Relaxed structures from a DFT study of HF adsorbed on Si-terminated hexagonal MoSi2(10-11)

They can include metastable forms and reference structures, such as a clean host or a free molecule. Learned potentials proposed many of the starting structures, and made any amorphous part.

A slab (FHMo18Si42), relaxed in rev-vdW-DF2 with the first 27 atoms held:
62
Lattice="10.3614 0 0 -1.1248 10.3002 0 0 0 22.5" pbc="T T F"
Si 4.466 0.665 6
Si 9.451 2.389 6.018
Si 7.545 4.098 6
Si 2.169 5.822 6.018
Si 0.262 7.532 6
Si 5.248 9.255 6.018
Si 1.502 1.751 6.596
Si 4.58 5.184 6.596
Si 7.659 8.617 6.596
Si 7.383 1.099 7.139
Mo 5.476 2.832 7.148
Si 0.1 4.532 7.139
Mo 8.555 6.265 7.148
Si 3.179 7.965 7.139
Mo 1.273 9.699 7.148
Mo 9.818 0.487 7.717
Mo 2.536 3.92 7.717
Mo 5.614 7.354 7.717
Si 3.408 1.566 8.296
Mo 8.417 3.292 8.287
Si 6.487 4.999 8.296
Mo 1.134 6.726 8.287
Si -0.796 8.433 8.296
Mo 4.213 10.159 8.287
Si 0.491 2.657 8.839
Si 3.57 6.09 8.839
Si 6.649 9.524 8.839
Si 1.391 0.373 9.374
Si 6.364 2.104 9.43
Si 4.471 3.806 9.373
Si 9.444 5.539 9.429
Si 7.549 7.241 9.373
Si 2.16 8.971 9.431
Si 8.768 1.481 10.085
Si 1.486 4.914 10.083
Si 4.564 8.348 10.086
Mo 2.342 2.558 10.477
Mo 5.425 5.992 10.479
Mo 8.5 9.425 10.476
Si 4.273 0.841 10.591
Si 7.353 4.273 10.588
Si 0.07 7.708 10.591
Mo 6.702 0.193 11.181
Mo 9.781 3.626 11.176
Mo 2.501 7.057 11.182
Mo 5.258 3.055 11.615
Mo 8.34 6.489 11.61
Mo 1.054 9.922 11.615
Si 0.317 1.283 11.834
Si 3.391 4.71 11.831
Si 6.477 8.15 11.831
Si 7.659 2.407 12.232
Si 0.377 5.834 12.231
Si 3.453 9.275 12.234
Si 8.779 0.02 12.828
Si 3.221 1.744 12.829
Si 1.483 3.454 12.834
Si 6.283 5.167 12.824
Si 4.571 6.892 12.829
Si 9.382 8.604 12.829
H 8.406 5.318 14.33
F 8.981 5.071 15.043

A slab (FHMo18Si42), relaxed in rev-vdW-DF2 with the first 27 atoms held:
62
Lattice="10.3614 0 0 -1.1248 10.3002 0 0 0 22.5" pbc="T T F"
Si 4.466 0.665 6
Si 9.451 2.389 6.018
Si 7.545 4.098 6
Si 2.169 5.822 6.018
Si 0.262 7.532 6
Si 5.248 9.255 6.018
Si 1.502 1.751 6.596
Si 4.58 5.184 6.596
Si 7.659 8.617 6.596
Si 7.383 1.099 7.139
Mo 5.476 2.832 7.148
Si 0.1 4.532 7.139
Mo 8.555 6.265 7.148
Si 3.179 7.965 7.139
Mo 1.273 9.699 7.148
Mo 9.818 0.487 7.717
Mo 2.536 3.92 7.717
Mo 5.614 7.354 7.717
Si 3.408 1.566 8.296
Mo 8.417 3.292 8.287
Si 6.487 4.999 8.296
Mo 1.134 6.726 8.287
Si -0.796 8.433 8.296
Mo 4.213 10.159 8.287
Si 0.491 2.657 8.839
Si 3.57 6.09 8.839
Si 6.649 9.524 8.839
Si 1.392 0.373 9.373
Si 6.365 2.106 9.429
Si 4.47 3.807 9.373
Si 9.443 5.538 9.431
Si 7.549 7.239 9.374
Si 2.16 8.971 9.43
Si 8.769 1.481 10.082
Si 1.486 4.915 10.086
Si 4.564 8.347 10.085
Mo 2.346 2.558 10.479
Mo 5.421 5.992 10.476
Mo 8.5 9.425 10.477
Si 4.274 0.84 10.588
Si 7.353 4.274 10.591
Si 0.069 7.708 10.591
Mo 6.702 0.192 11.175
Mo 9.784 3.623 11.182
Mo 2.499 7.059 11.181
Mo 5.261 3.055 11.61
Mo 8.336 6.489 11.615
Mo 1.054 9.922 11.615
Si 0.312 1.276 11.83
Si 3.398 4.716 11.831
Si 6.474 8.15 11.834
Si 7.66 2.4 12.231
Si 0.375 5.842 12.234
Si 3.455 9.274 12.232
Si 8.765 0.021 12.834
Si 3.206 1.734 12.825
Si 1.492 3.458 12.829
Si 6.303 5.17 12.829
Si 4.576 6.887 12.828
Si 9.379 8.611 12.829
H 5.348 1.867 14.331
F 5.918 1.605 15.042

A slab (FHMo18Si42), relaxed in rev-vdW-DF2 with the first 27 atoms held:
62
Lattice="10.3614 0 0 -1.1248 10.3002 0 0 0 22.5" pbc="T T F"
Si 4.466 0.665 6
Si 9.451 2.389 6.018
Si 7.545 4.098 6
Si 2.169 5.822 6.018
Si 0.262 7.532 6
Si 5.248 9.255 6.018
Si 1.502 1.751 6.596
Si 4.58 5.184 6.596
Si 7.659 8.617 6.596
Si 7.383 1.099 7.139
Mo 5.476 2.832 7.148
Si 0.1 4.532 7.139
Mo 8.555 6.265 7.148
Si 3.179 7.965 7.139
Mo 1.273 9.699 7.148
Mo 9.818 0.487 7.717
Mo 2.536 3.92 7.717
Mo 5.614 7.354 7.717
Si 3.408 1.566 8.296
Mo 8.417 3.292 8.287
Si 6.487 4.999 8.296
Mo 1.134 6.726 8.287
Si -0.796 8.433 8.296
Mo 4.213 10.159 8.287
Si 0.491 2.657 8.839
Si 3.57 6.09 8.839
Si 6.649 9.524 8.839
Si 1.391 0.374 9.373
Si 6.364 2.104 9.431
Si 4.47 3.806 9.374
Si 9.443 5.537 9.43
Si 7.55 7.24 9.373
Si 2.161 8.973 9.429
Si 8.768 1.481 10.086
Si 1.485 4.914 10.085
Si 4.565 8.348 10.082
Mo 2.342 2.558 10.476
Mo 5.421 5.992 10.477
Mo 8.504 9.425 10.479
Si 4.274 0.841 10.591
Si 7.352 4.275 10.591
Si 0.071 7.707 10.588
Mo 6.705 0.19 11.183
Mo 9.781 3.626 11.181
Mo 2.498 7.059 11.175
Mo 5.257 3.055 11.615
Mo 8.337 6.489 11.615
Mo 1.058 9.922 11.61
Si 0.319 1.283 11.831
Si 3.395 4.716 11.834
Si 6.47 8.143 11.83
Si 7.657 2.409 12.234
Si 0.377 5.84 12.232
Si 3.456 9.267 12.231
Si 8.776 0.025 12.829
Si 3.223 1.737 12.829
Si 1.497 3.454 12.828
Si 6.3 5.178 12.829
Si 4.561 6.888 12.834
Si 9.364 8.601 12.824
H 1.149 8.727 14.325
F 1.708 8.459 15.042
